Relaxed structures from a DFT study of an O vacancy near the interface of amorphous Al2O3 on amorphous In3GaZn2O8

They can include metastable forms and reference structures, such as a clean host or a free molecule. Learned potentials proposed many of the starting structures, and made any amorphous part.

A reaction's end (Al52Ga10H2In30O157Zn20), relaxed in HSE06:
271
Lattice="11 0 0 0 11 0 0 0 26.1985" pbc="T T T"
O 7.539 9.445 0.227
O 0.33 10.029 0.17
In 8.216 3.512 0.416
O 5.504 7.14 0.542
In 2.576 3.742 0.658
Zn 6.973 0.223 0.813
Zn 3.602 0.34 0.779
O 9.235 5.163 0.975
Ga 5.731 5.275 1.03
O 5.995 3.183 1.131
In 3.45 7.446 1.083
O 1.305 7.686 1.112
In 9.384 9.06 1.078
O 3.865 5.207 1.402
In 0.107 5.972 1.421
Zn 0.055 2.389 1.61
O 9.182 2.242 1.693
O 3.275 9.656 1.715
O 3.309 2.035 1.902
Zn 1.338 9.696 1.93
O 1.04 3.963 2.245
O 5.876 0.129 2.408
O 9.479 7.457 2.385
O 8.87 10.497 2.539
O 0.878 0.768 2.55
O 6.54 5.661 2.713
Zn 8.481 5.706 2.704
In 5.36 2.119 2.787
O 3.933 7.26 3.119
Zn 4.166 5.192 3.414
Ga 10.331 0.06 3.505
Ga 2.363 1.509 3.456
Zn 8.9 2.705 3.535
In 4.292 9.434 3.549
O 0.599 6.478 3.583
O 0.257 9.415 3.599
O 7.178 1.961 3.931
O 9.47 4.494 3.997
Ga 10.232 7.706 4.098
In 7.286 10.695 4.145
O 4.757 3.521 4.189
O 6.173 8.926 4.151
O 3.592 0.358 4.253
In 0.68 4.418 4.311
Zn 2.341 7.093 4.285
O 10.061 1.477 4.588
In 6.476 6.906 4.569
O 2.688 5.262 4.812
O 1.813 2.568 4.854
O 8.579 7.135 4.986
O 2.982 8.701 5.189
Zn 1.214 9.469 5.343
O 8.885 10.168 5.549
In 6.374 2.893 5.614
O 6.896 4.997 5.668
O 10.89 8.076 5.866
Zn 4.396 0.503 6.019
O 6.426 0.497 5.999
In 8.998 4.993 6.043
In 3.205 3.86 6.159
O 5.21 6.942 6.244
O 0.134 4.835 6.288
In 9.174 1.039 6.471
Zn 1.241 1.558 6.484
O 4.593 2.376 6.608
O 8.177 2.965 6.758
In 8.933 8.42 6.826
O 1.245 10.634 6.825
Zn 0.419 6.561 7.06
In 3.92 8.249 7.086
Zn 5.912 5.491 7.305
O 10.67 1.958 7.455
O 9.385 6.433 7.621
O 4.379 10.297 7.592
O 2.194 2.827 7.707
O 1.835 7.75 7.843
O 7.224 8.791 7.965
In 6.504 10.805 8.025
O 4.241 4.699 8.085
Ga 0.953 9.445 8.168
O 8.417 0.609 8.438
In 4.082 2.567 8.688
O 10.22 9.11 8.756
In 7.847 2.81 8.856
O 6.89 4.86 8.944
O 6.008 1.732 8.996
In 0.428 3.02 8.988
Zn 8.701 5.651 9.245
O 4.397 7.999 9.193
O 9.572 3.925 9.721
In 3.955 10.136 9.745
Zn 2.375 7.539 9.793
In 6.603 8.111 9.821
O 1.846 9.701 9.772
O 3.3 1.138 10.007
In 4.911 5.264 10.031
O 6.061 10.12 10.249
In 9.284 0.168 10.276
Ga 10.211 8.079 10.33
O 10.902 1.423 10.376
O 1.809 3.672 10.393
O 8.573 7.194 10.482
Zn 1.517 0.465 10.598
O 0.626 6.958 10.623
O 4.657 3.334 10.767
O 8.06 1.856 10.93
Zn 6.079 1.938 11.033
O 3.278 6.305 11.089
O 6.059 6.549 11.231
Ga 3.034 2.717 11.522
O 9.954 9.522 11.571
In 1.496 5.289 11.669
In 9.433 3.174 11.798
O 3.682 9.47 11.883
Zn 7.876 6.39 12.218
O 2.223 1.208 12.329
In 4.514 7.505 12.337
Zn 5.585 10.348 12.254
O 5.467 1.167 12.686
O 10.863 4.444 12.662
O 7.986 4.499 12.719
O 6.185 8.656 12.844
O 2.776 4.011 12.869
O 10.183 1.531 13.153
Ga 9.919 8.893 13.308
In 2.391 9.459 13.476
Ga 0.984 1.412 13.589
O 8.631 7.606 13.623
O 0.597 8.24 13.805
O 3.4 7.716 14.059
O 5.643 3.604 14.303
Al 7.383 4.054 14.304
Ga 5.967 1.683 14.369
Al 0.104 4.227 14.372
Zn 3.851 4.253 14.357
In 7.133 8.752 14.634
O 1.323 10.851 14.575
O 7.721 2.291 14.671
O 0.907 2.738 14.836
O 9.415 9.986 14.836
O 1.225 5.463 14.887
O 6.284 10.661 14.918
In 9.393 1.165 15.012
O 9.556 4.365 15.238
Al 0.763 7.125 15.161
O 7.246 5.541 15.395
O 3.435 9.737 15.726
O 4.021 5.807 15.801
O 4.863 1.479 15.938
Al 3.721 7.699 15.857
O 5.645 7.725 15.942
Al 8.934 5.859 15.98
O 10.136 7.218 15.953
Al 4.947 10.707 16.033
O 2.929 3.553 16.307
Al 9.751 8.955 16.32
Al 1.845 10.502 16.282
Al 5.721 5.846 16.388
O 2.007 7.263 16.362
Al 2.295 5.294 16.472
Al 1.235 2.613 16.617
O 10.31 1.921 16.739
O 8.037 8.686 16.681
O 2.053 1.097 16.923
O 0.307 9.678 16.921
Al 4.418 2.852 17.005
H 7.804 0.036 17.136
O 0.509 4.208 17.131
H 8.503 0.306 17.249
O 5.625 4.174 17.244
Al 9.741 3.539 17.316
Al 6.498 8.316 17.515
O 5.419 9.869 17.505
O 8.812 5.095 17.583
O 7.889 2.793 17.775
O 6.6 6.419 17.931
O 3.929 7.73 17.901
Al 7.181 4.423 18.091
O 2.567 10.187 18.225
O 2.454 5.333 18.278
O 4.132 2.015 18.527
Al 4.058 9.347 18.486
Al 0.81 9.586 18.686
Al 2.478 1.08 18.775
Al 7.814 1.426 18.773
O 1.38 2.552 18.787
Al 2.679 6.939 18.878
Al 1.08 4.377 18.985
O 6.411 0.58 19.235
O 10.046 3.404 19.16
O 1.289 7.963 19.163
O 6.765 8.536 19.273
O 10.119 9.081 19.267
O 10.982 5.706 19.417
O 0.761 0.203 19.535
O 9.285 0.867 19.477
Al 10.851 1.851 19.554
Al 7.155 6.791 19.672
O 7.418 4.696 19.843
Al 9.371 4.994 19.892
Al 10.615 7.394 19.885
Al 4.978 1.513 20.042
O 8.87 6.775 19.975
O 4.48 9.33 20.215
Al 9.437 10.294 20.311
Al 6.316 9.946 20.373
O 3.273 0.825 20.453
O 3.399 6.75 20.496
O 1.815 4.29 20.833
O 5.892 6.367 20.856
O 5.9 2.788 20.973
O 7.924 10.195 21.102
O 0.422 1.893 21.269
Al 6.09 4.609 21.314
Al 4.785 7.717 21.322
O 5.495 0.338 21.422
Al 0.924 0.183 21.489
O 1.998 9.78 21.523
O 9.778 4.625 21.586
Al 2.898 5.477 21.591
O 0.07 7.412 21.599
Al 3.72 10.409 21.555
O 10.382 10.394 21.752
O 6.135 8.756 21.969
Al 1.342 3.109 22.06
O 4.313 4.545 22.165
Al 6.476 1.634 22.352
Al 1.624 8.133 22.369
Al 0.041 5.743 22.482
O 3.569 8.289 22.56
O 8.134 2.277 22.688
O 1.831 6.289 22.737
Al 7.492 9.561 22.699
O 7.132 4.839 22.811
O 2.717 2.429 23.001
Al 8.782 4.119 22.964
O 0.583 4.051 23.296
O 3.909 10.9 23.325
O 1 0.403 23.419
Al 10.397 9.977 23.448
Al 4.105 3.403 23.512
O 8.926 8.89 23.476
O 6.941 0.064 23.551
O 5.536 2.379 23.683
O 9.734 5.87 23.716
O 0.687 8.775 23.838
Al 2.608 0.888 23.897
O 4.954 6.437 23.962
Al 6.486 5.753 24.21
Al 4.089 7.894 24.194
Al 8.581 1.577 24.276
Al 9.185 7.357 24.407
Al 5.352 10.791 24.364
O 9.804 0.321 24.548
O 9.317 3.357 24.575
O 7.486 7.106 24.809
O 5.333 9.081 24.795
Al 0.054 3.817 24.949
O 3.974 3.382 25.287
O 2.763 8.011 25.316
Al 0.501 0.575 25.364
O 6.539 4.603 25.549
O 2.312 0.627 25.565
O 7.443 1.787 25.628
Al 5.659 2.576 25.585
Al 0.965 8.372 25.606
O 5.16 0.761 25.826
O 0.393 2.294 25.83
O 10.207 7.752 25.768
Al 6.5 8.204 25.808
O 1.008 4.908 25.945

A reaction's end (Al52Ga10H2In30O157Zn20), relaxed in HSE06:
271
Lattice="11 0 0 0 11 0 0 0 26.1985" pbc="T T T"
O 0.348 10.092 0.19
In 8.323 3.489 0.288
O 7.515 9.427 0.257
In 2.577 3.757 0.629
O 5.561 7.119 0.604
Zn 3.552 0.359 0.745
Zn 6.865 0.175 0.81
Ga 5.755 5.239 1.043
O 9.259 5.155 1.009
O 5.976 3.171 1.143
In 3.488 7.448 1.072
O 1.335 7.724 1.138
In 9.37 9.101 1.106
O 3.878 5.203 1.416
In 0.107 6.027 1.387
Zn 0.062 2.435 1.549
O 9.19 2.26 1.691
O 3.281 9.686 1.722
O 3.314 2.04 1.913
Zn 1.34 9.711 1.925
O 1.056 3.974 2.256
O 9.445 7.483 2.426
O 5.857 0.11 2.471
O 0.874 0.811 2.551
O 8.864 10.504 2.596
Zn 8.474 5.695 2.695
In 5.361 2.123 2.791
O 6.531 5.639 2.77
O 3.942 7.279 3.125
Zn 4.159 5.179 3.406
Ga 10.355 0.104 3.481
Ga 2.36 1.532 3.454
Zn 8.888 2.708 3.515
In 4.301 9.46 3.539
O 0.593 6.507 3.598
O 0.263 9.448 3.619
O 7.173 1.959 3.955
O 9.456 4.49 4.017
Ga 10.218 7.726 4.114
O 4.739 3.507 4.215
O 6.159 8.93 4.21
In 7.288 10.693 4.173
O 3.549 0.356 4.287
In 0.669 4.442 4.289
Zn 2.347 7.107 4.265
O 10.03 1.467 4.617
In 6.465 6.902 4.581
O 2.694 5.275 4.823
O 1.792 2.578 4.862
O 8.564 7.134 5.034
O 2.991 8.699 5.211
Zn 1.224 9.476 5.348
In 6.362 2.881 5.633
O 8.829 10.154 5.633
O 6.887 4.984 5.694
O 10.872 8.098 5.884
Zn 4.373 0.505 6.036
O 6.402 0.501 6.023
In 8.991 4.997 6.045
In 3.182 3.838 6.141
O 0.131 4.849 6.276
O 5.232 6.956 6.289
In 9.158 1.03 6.495
Zn 1.206 1.57 6.484
O 4.574 2.38 6.63
O 8.162 2.946 6.784
O 1.243 10.644 6.836
In 8.912 8.402 6.864
Zn 0.422 6.572 7.04
In 3.932 8.269 7.103
Zn 5.894 5.467 7.319
O 10.649 1.948 7.489
O 9.39 6.415 7.645
O 4.362 10.307 7.613
O 2.167 2.826 7.707
O 1.838 7.762 7.84
O 7.22 8.768 8.033
In 6.485 10.781 8.037
O 4.217 4.709 8.099
Ga 0.965 9.458 8.178
O 8.405 0.571 8.46
In 4.034 2.558 8.703
O 10.227 9.116 8.75
In 7.834 2.788 8.88
O 6.879 4.819 8.937
O 5.992 1.736 8.963
In 0.404 2.978 9.041
O 4.389 8.052 9.222
Zn 8.681 5.609 9.252
O 9.53 3.87 9.738
Zn 2.357 7.551 9.79
O 1.85 9.68 9.794
In 3.977 10.138 9.822
In 6.588 8.173 9.921
O 3.284 1.108 10.021
In 4.881 5.212 10.045
O 6.078 10.194 10.228
In 9.276 0.143 10.279
Ga 10.189 8.061 10.304
O 10.896 1.361 10.394
O 1.817 3.664 10.372
O 8.543 7.2 10.424
O 0.59 6.933 10.577
Zn 1.525 0.434 10.659
O 4.623 3.287 10.735
O 8.034 1.778 10.93
Zn 6.027 1.781 10.971
O 3.252 6.321 11.056
O 6.025 6.52 11.149
O 9.9 9.508 11.521
Ga 3.012 2.719 11.574
In 1.479 5.281 11.659
In 9.351 3.095 11.894
O 3.698 9.503 11.953
Zn 7.877 6.384 12.16
In 4.512 7.493 12.313
O 2.106 1.264 12.352
O 10.863 4.363 12.579
O 7.913 4.509 12.58
Zn 5.52 10.35 12.621
O 5.324 1.238 12.656
O 6.267 8.58 12.664
O 2.823 4.091 12.823
O 10.032 1.506 13.306
Ga 9.929 8.876 13.292
O 8.661 7.554 13.512
Ga 0.844 1.385 13.644
In 2.413 9.432 13.567
O 0.62 8.2 13.712
O 3.435 7.661 14.038
Ga 5.863 1.956 14.25
O 5.614 3.817 14.23
Al 0.06 4.237 14.318
Al 7.444 4.178 14.253
Zn 3.779 4.382 14.393
O 7.645 2.397 14.491
In 7.135 8.611 14.579
O 6.105 10.455 14.641
O 1.278 10.827 14.562
O 0.935 2.795 14.78
O 1.199 5.474 14.809
O 9.413 9.886 14.764
O 9.444 4.488 14.978
Al 0.733 7.124 15.123
In 9.124 1.117 15.222
O 7.232 5.655 15.326
O 3.394 9.751 15.645
O 4.909 1.492 15.821
O 4.014 5.807 15.86
Al 8.922 5.879 15.949
O 10.133 7.232 15.927
Al 3.724 7.665 15.868
O 5.616 7.724 15.899
Al 4.951 10.697 15.912
O 2.933 3.577 16.265
O 1.985 7.261 16.313
Al 9.715 8.983 16.319
Al 1.824 10.527 16.284
Al 5.749 5.837 16.4
Al 2.22 5.291 16.49
H 8.129 0.434 16.562
Al 1.202 2.643 16.578
O 8.011 8.58 16.586
O 10.406 2.014 16.719
O 2.065 1.138 16.867
Al 4.427 2.855 16.933
O 0.294 9.693 16.909
O 0.516 4.288 17.088
O 5.704 4.12 17.192
O 5.409 9.894 17.409
Al 9.745 3.482 17.453
O 8.774 5.01 17.49
Al 6.488 8.333 17.477
O 8.012 2.657 17.832
O 6.577 6.455 17.904
O 3.919 7.769 17.863
Al 7.234 4.223 18.11
O 2.58 10.212 18.153
O 2.445 5.356 18.282
Al 7.966 0.971 18.433
O 4.141 2.037 18.443
Al 4.078 9.389 18.448
H 8.331 10.343 18.444
Al 2.486 1.117 18.724
Al 0.832 9.599 18.672
O 1.398 2.591 18.758
Al 2.707 6.957 18.87
Al 1.059 4.41 18.996
O 6.392 0.605 19.202
O 10.165 3.516 19.228
O 1.35 7.997 19.179
O 6.698 8.531 19.251
O 10.197 9.082 19.289
O 0.825 0.232 19.506
O 10.992 5.763 19.465
O 9.343 1.051 19.6
Al 10.89 1.896 19.589
Al 7.151 6.791 19.616
O 7.443 4.702 19.826
Al 5.023 1.546 19.937
Al 10.643 7.444 19.917
Al 9.386 5.051 19.979
O 8.864 6.809 19.982
O 4.487 9.377 20.192
Al 9.366 10.361 20.156
Al 6.354 10.019 20.283
O 3.337 0.861 20.38
O 3.449 6.758 20.467
O 1.854 4.311 20.822
O 5.842 2.855 20.938
O 5.92 6.387 20.855
O 7.924 10.188 21.093
O 0.497 1.902 21.281
Al 6.084 4.651 21.296
Al 4.807 7.762 21.272
Al 0.9 0.168 21.43
O 5.523 0.378 21.43
Al 3.76 10.489 21.507
Al 2.929 5.506 21.576
O 0.111 7.43 21.625
O 2.047 9.829 21.554
O 9.732 4.674 21.69
O 10.36 10.389 21.674
Al 1.418 3.118 22.047
O 6.117 8.764 21.994
Al 6.407 1.725 22.248
O 4.329 4.583 22.198
Al 1.667 8.146 22.377
Al 0.105 5.766 22.533
O 3.591 8.238 22.56
Al 7.528 9.498 22.648
O 8.092 2.169 22.699
O 1.889 6.308 22.739
O 7.134 4.784 22.809
Al 8.71 3.904 22.909
O 2.768 2.401 22.985
O 0.67 4.063 23.273
O 3.921 10.887 23.32
O 0.961 0.397 23.428
Al 10.427 9.971 23.372
Al 4.12 3.409 23.515
O 8.963 8.86 23.452
O 7.008 10.969 23.64
O 5.553 2.369 23.682
Al 2.592 0.862 23.866
O 10.054 5.972 23.917
O 0.714 8.79 23.852
O 5 6.404 24.09
Al 8.324 1.202 24.211
Al 6.544 5.718 24.224
Al 4.102 7.854 24.187
Al 9.268 7.386 24.446
Al 5.352 10.742 24.356
O 9.767 0.254 24.533
O 9.296 3.498 24.547
O 7.554 7.074 24.817
O 5.33 9.046 24.821
Al 0.016 3.965 24.887
Al 0.455 0.634 25.315
O 3.999 3.386 25.294
O 2.784 8.019 25.332
O 2.285 0.701 25.547
O 7.429 1.745 25.64
Al 5.669 2.569 25.594
O 6.587 4.571 25.574
Al 0.983 8.426 25.619
O 5.156 0.73 25.826
O 0.336 2.369 25.78
Al 6.52 8.157 25.796
O 10.217 7.826 25.857
O 1.037 4.946 25.963

A reaction's end (Al52Ga10In30O157Zn20), relaxed in HSE06:
269
Lattice="11 0 0 0 11 0 0 0 26.1985" pbc="T T T"
O 0.323 10.104 0.213
O 7.542 9.493 0.252
In 8.235 3.526 0.429
O 5.413 7.191 0.358
Zn 3.613 0.344 0.727
In 2.568 3.739 0.669
Zn 6.908 0.249 0.768
O 9.186 5.193 1.01
Ga 5.708 5.346 0.977
O 6.071 3.261 1.105
In 3.415 7.482 1.088
O 1.291 7.745 1.115
In 9.384 9.122 1.097
O 3.858 5.23 1.394
In 0.057 6.049 1.393
Zn 0.066 2.365 1.619
O 9.194 2.238 1.699
O 3.273 9.686 1.726
O 3.317 2.019 1.901
Zn 1.338 9.761 1.955
O 1.055 3.923 2.263
O 5.869 0.146 2.401
O 9.475 7.481 2.371
O 0.88 0.78 2.602
O 8.865 10.495 2.606
In 5.398 2.144 2.724
Zn 8.447 5.728 2.744
O 6.503 5.769 2.662
O 3.903 7.27 3.117
Zn 4.142 5.168 3.414
Ga 10.332 0.067 3.546
Ga 2.378 1.541 3.486
Zn 8.887 2.671 3.547
O 0.572 6.47 3.559
O 0.253 9.422 3.625
In 4.241 9.436 3.577
O 7.163 1.944 3.952
O 9.427 4.473 4.009
O 4.766 3.495 4.123
Ga 10.206 7.708 4.089
O 6.122 8.941 4.181
In 7.252 10.704 4.17
O 3.522 0.323 4.299
In 0.655 4.411 4.281
Zn 2.308 7.068 4.277
O 10.021 1.456 4.645
In 6.439 6.91 4.581
O 2.681 5.239 4.82
O 1.774 2.565 4.894
O 8.533 7.15 4.944
O 2.918 8.67 5.208
Zn 1.169 9.468 5.389
In 6.27 2.865 5.612
O 8.807 10.169 5.614
O 6.863 4.978 5.652
O 10.838 8.058 5.853
O 6.338 0.501 6.02
Zn 4.317 0.496 6.06
In 8.965 4.875 6.07
O 0.134 4.842 6.247
O 5.133 6.883 6.213
In 3.027 3.899 6.293
In 9.128 1.019 6.547
Zn 1.123 1.583 6.533
O 4.463 2.393 6.604
O 8.043 2.912 6.782
In 8.883 8.372 6.817
O 1.116 10.643 6.87
Zn 0.345 6.55 7.055
In 3.852 8.184 7.083
Zn 5.829 5.427 7.285
O 10.547 2.155 7.403
O 9.303 6.347 7.591
O 4.323 10.224 7.584
O 2.083 2.781 7.808
O 1.769 7.71 7.849
O 7.141 8.74 7.897
In 6.444 10.755 8.029
O 4.112 4.692 8.064
Ga 0.89 9.426 8.204
O 8.359 0.535 8.504
In 3.964 2.471 8.715
O 10.159 8.966 8.655
In 7.746 2.757 8.901
O 6.736 4.831 8.931
O 5.923 1.686 8.983
In 0.281 2.949 9.143
O 4.374 7.892 9.135
Zn 8.605 5.533 9.226
O 9.387 3.814 9.698
In 6.499 8.027 9.728
Zn 2.136 7.445 9.843
O 1.787 9.545 9.813
In 3.902 9.974 9.764
O 3.307 0.946 9.973
In 4.69 5.244 10.024
O 10.952 1.107 10.116
O 6.011 10.025 10.23
O 8.4 7.15 10.34
Ga 10.05 8 10.251
In 9.21 0.161 10.396
O 1.656 3.748 10.468
O 0.392 6.836 10.641
Zn 1.57 0.363 10.7
O 4.476 3.276 10.722
O 7.889 1.734 10.963
Zn 5.852 1.792 11
O 3.099 6.292 11.074
O 5.903 6.537 11.15
O 9.777 9.422 11.464
Ga 2.854 2.833 11.624
In 1.264 5.297 11.922
O 3.636 9.418 11.927
Zn 7.737 6.449 12.134
In 8.985 2.925 12.246
O 2.034 1.333 12.331
In 4.43 7.428 12.347
Zn 5.508 10.258 12.306
O 10.697 3.924 12.636
O 5.338 1.078 12.696
O 7.757 4.625 12.663
O 2.777 4.11 12.922
O 6.115 8.597 12.919
O 10.014 1.192 13.147
Ga 9.933 8.754 13.218
O 8.605 7.495 13.483
Ga 0.785 1.371 13.67
O 0.652 8.281 13.694
In 2.478 9.397 13.672
O 3.377 7.476 14.047
O 7.712 2.451 14.126
O 0.891 5.616 14.069
Al 7.147 4.161 14.228
Ga 5.958 1.711 14.299
O 5.483 3.62 14.317
Al 0.019 4.146 14.344
Zn 3.712 4.292 14.512
In 7.204 8.736 14.638
O 1.373 10.89 14.583
O 9.378 9.698 14.691
O 0.858 2.723 14.944
Al 0.77 7.052 14.988
O 6.746 10.826 14.966
In 9.026 0.872 15.069
O 7.281 5.499 15.444
O 9.697 4.408 15.459
O 3.102 9.352 15.733
O 10.191 7.234 15.842
Al 3.664 7.61 15.883
O 5.667 7.655 15.942
O 4.07 5.745 15.963
Al 8.97 5.938 16.012
O 5.246 1.557 16.053
O 1.944 6.883 16.257
Al 9.796 8.947 16.272
Al 1.869 10.499 16.287
O 3.059 3.523 16.416
Al 5.771 5.835 16.469
Al 6.206 0.175 16.642
Al 1.333 2.64 16.739
O 8.085 8.57 16.664
Al 2.445 5.238 16.826
O 2.145 1.105 16.927
O 0.327 9.669 16.933
Al 4.59 2.839 17.078
O 0.779 4.393 17.107
Al 9.956 3.824 17.325
O 10.61 2.085 17.376
O 5.753 4.162 17.352
O 5.435 9.796 17.394
Al 6.522 8.286 17.481
O 8.27 3.054 17.556
Al 8.767 1.388 17.741
O 8.973 5.37 17.698
O 7.317 0.471 17.893
O 3.876 7.712 17.94
O 6.646 6.411 17.971
Al 7.37 4.457 18.087
O 2.602 10.223 18.233
Al 4.083 9.373 18.377
O 4.277 1.902 18.564
O 2.615 5.367 18.58
Al 0.867 9.636 18.687
Al 2.526 1.071 18.767
O 1.638 2.681 18.836
Al 2.784 7.006 19.132
O 10.332 3.685 19.223
Al 1.142 4.461 19.173
O 6.731 8.517 19.244
Al 10.95 1.977 19.326
O 1.4 8.068 19.309
O 10.198 9.183 19.306
O 9.406 1.017 19.38
O 0.862 0.3 19.475
O 0.114 5.898 19.53
Al 7.216 6.84 19.665
O 7.548 4.714 19.864
Al 9.486 5.147 19.912
Al 10.653 7.544 19.965
O 8.911 6.888 20.052
O 4.477 9.511 20.127
Al 4.795 1.708 20.216
Al 9.401 10.473 20.184
Al 6.279 9.807 20.389
O 3.242 0.869 20.6
O 3.513 6.798 20.752
O 6.021 6.391 20.918
O 5.915 0.553 20.953
O 5.774 2.971 21.049
O 1.825 4.392 20.98
O 7.942 10.075 20.973
O 0.426 2.006 21.177
Al 6.292 4.671 21.266
Al 0.86 0.306 21.364
O 1.82 9.817 21.498
Al 3.543 10.233 21.494
O 9.824 4.75 21.632
O 0.024 7.516 21.707
O 10.288 10.584 21.707
Al 2.895 5.526 21.787
Al 4.913 7.514 21.771
O 6.105 8.862 22.01
Al 1.302 3.143 22.091
Al 6.598 1.728 22.218
O 4.286 4.659 22.422
Al 1.556 8.221 22.412
Al 0.049 5.83 22.525
O 3.51 8.549 22.577
Al 7.569 9.633 22.617
O 8.186 2.422 22.684
O 7.182 4.916 22.837
O 1.809 6.419 22.857
O 2.691 2.452 23.015
Al 8.851 4.245 23.015
O 4.013 0.017 23.132
O 0.592 4.106 23.349
O 7.01 0.164 23.414
O 0.968 0.474 23.376
Al 10.411 10.111 23.379
Al 4.107 3.347 23.529
O 8.95 8.982 23.483
O 5.069 6.853 23.563
O 5.538 2.282 23.651
Al 2.619 0.859 23.777
O 9.731 5.93 23.778
O 0.673 8.909 23.884
Al 6.438 5.882 24.127
Al 5.413 0.016 24.248
Al 8.608 1.659 24.244
Al 4.072 8.182 24.208
Al 9.181 7.447 24.405
O 9.822 0.407 24.557
O 9.356 3.411 24.636
O 7.462 7.199 24.784
O 5.344 9.298 24.802
Al 0.094 3.843 24.989
Al 0.544 0.606 25.324
O 3.981 3.357 25.307
O 2.762 8.101 25.33
O 2.37 0.529 25.454
O 6.382 4.712 25.455
O 7.451 1.857 25.587
Al 5.685 2.642 25.562
Al 0.946 8.466 25.622
O 5.198 0.828 25.825
O 10.195 7.809 25.792
Al 6.483 8.32 25.762
O 0.52 2.321 25.855
O 1.003 4.955 26.001
